Relaxed point defects in La3IrO7 (Cmcm)

Each is one defect in a periodic cell, named by the atoms that it adds and removes. Nearby atoms may have rearranged, and its site needn't be the most stable one. Unless it was free, the lattice is the bulk crystal's, which may come from another functional.

One O vacancy (Ir8La24O55, net moment 2 μB), relaxed in r2SCAN:
87
Lattice="5.6301 3.7241 -7.6096 11.2603 7.4483 0 16.8907 -3.7245 -15.2192" pbc="T T T"
La 25.05 2.367 -20.919
O 26.716 3.952 -20.931
La 30.582 6.075 -20.89
O 21.007 0.225 -20.847
O 24.205 4.498 -19.37
Ir 28.144 7.433 -19.021
O 20.965 2.671 -18.667
O 29.47 5.933 -18.718
O 26.677 6.238 -18.695
O 21.013 -0.265 -17.234
O 26.655 3.462 -17.184
O 16.892 0.652 -17.114
La 19.366 1.375 -17.09
O 22.535 4.405 -17.133
La 25.009 5.091 -17.071
O 21.185 2.232 -15.551
O 23.999 2.543 -15.612
O 18.353 -1.238 -15.544
O 26.801 5.949 -15.526
La 22.468 -0.006 -15.278
Ir 16.886 -0.019 -15.206
Ir 22.516 3.725 -15.235
La 16.973 3.76 -15.213
La 28.078 3.79 -15.214
La 22.607 7.447 -15.199
O 15.417 1.168 -14.871
O 18.242 1.445 -14.895
O 21.038 4.892 -14.893
O 23.852 5.211 -14.896
La 20.051 2.332 -13.363
La 13.768 2.402 -13.36
O 15.435 4.035 -13.411
O 21.048 7.682 -13.394
La 14.386 -1.381 -13.342
O 16.874 -0.706 -13.307
O 22.509 3.049 -13.329
La 19.363 6.073 -13.336
O 18.373 3.923 -13.202
O 24.017 7.701 -13.202
O 15.577 1.722 -11.71
O 23.977 4.908 -11.748
O 21.194 5.21 -11.724
Ir 16.86 0.004 -11.433
Ir 11.263 3.665 -11.414
La 16.799 3.914 -11.385
La 22.465 7.436 -11.409
O 9.88 2.258 -11.09
O 12.699 2.448 -11.076
O 15.509 6.043 -11.086
O 18.367 6.2 -11.087
O 12.74 -0.227 -9.567
La 14.428 1.395 -9.588
O 18.358 3.467 -9.609
La 20.024 5.097 -9.577
O 11.27 4.404 -9.536
La 13.744 5.127 -9.516
O 16.948 8.141 -9.463
La 19.372 8.803 -9.527
O 9.796 -0.241 -9.405
O 15.401 3.548 -9.368
O 9.785 2.549 -7.975
O 15.354 6.376 -7.967
O 12.6 2.28 -7.916
O 18.199 5.927 -7.913
Ir 11.251 3.744 -7.614
Ir 16.926 7.45 -7.577
O 12.682 5.014 -7.302
O 9.874 5.207 -7.303
O 7.178 1.124 -7.21
O 15.645 8.987 -7.244
O 12.732 7.685 -5.834
La 8.806 2.411 -5.696
O 11.27 3.082 -5.726
O 7.069 3.993 -5.687
La 14.385 6.067 -5.684
O 16.869 6.727 -5.697
O 4.177 1.215 -4.147
O 7.03 1.36 -4.149
O 9.731 5.061 -4.104
O 12.604 5.216 -4.12
La 5.597 3.33 -3.875
Ir 11.256 3.765 -3.799
La 11.289 7.384 -3.818
O 7.08 3.584 -1.998
La 3.116 1.329 -1.862
La 8.936 4.997 -1.759
O 12.696 7.193 -1.815

One interstitial He atom (HeIr4La12O28), relaxed in r2SCAN with the lattice free:
45
Lattice="0 0 -7.6178 -5.5983 11.3329 -0.0001 11.211 -7.5483 0" pbc="T T T"
O 4.213 1.292 -7.289
O 1.533 4.895 -7.301
O -1.368 5.093 -7.343
O -4.197 9.006 -7.327
La 8.739 -5.208 -5.727
O 7.134 -3.487 -5.727
La 3.123 -1.352 -5.727
O 5.661 -0.636 -5.727
O 1.483 0.266 -5.727
La 2.471 2.417 -5.727
O -0.01 3.062 -5.727
O 4.192 4.006 -5.727
He 0.108 5.896 -5.727
La -2.994 6.15 -5.727
O -1.422 7.854 -5.727
O 4.213 1.292 -4.166
O 1.533 4.895 -4.153
O -1.368 5.093 -4.112
O -4.197 9.006 -4.128
La 5.627 -3.466 -3.798
La 0.05 0.052 -3.82
Ir 5.641 0.051 -3.835
Ir 0.032 3.721 -3.818
O 9.817 -5.129 -3.505
O 4.27 -1.399 -3.522
O 7.056 -1.266 -3.507
O 1.376 2.267 -3.526
O 7.112 -3.925 -1.918
O 1.511 -0.218 -1.918
O 5.633 0.708 -1.918
La 3.125 1.442 -1.918
O 4.132 3.573 -1.918
O 0.058 4.387 -1.918
La -2.368 5.236 -1.918
La 2.506 5.249 -1.918
O -1.4 7.384 -1.919
La -3.118 8.99 -1.919
O 9.817 -5.129 -0.332
O 4.27 -1.399 -0.315
O 7.056 -1.266 -0.33
O 1.376 2.267 -0.311
La 5.627 -3.466 -0.039
La 0.05 0.052 -0.017
Ir 5.641 0.051 -0.002
Ir 0.032 3.721 -0.018
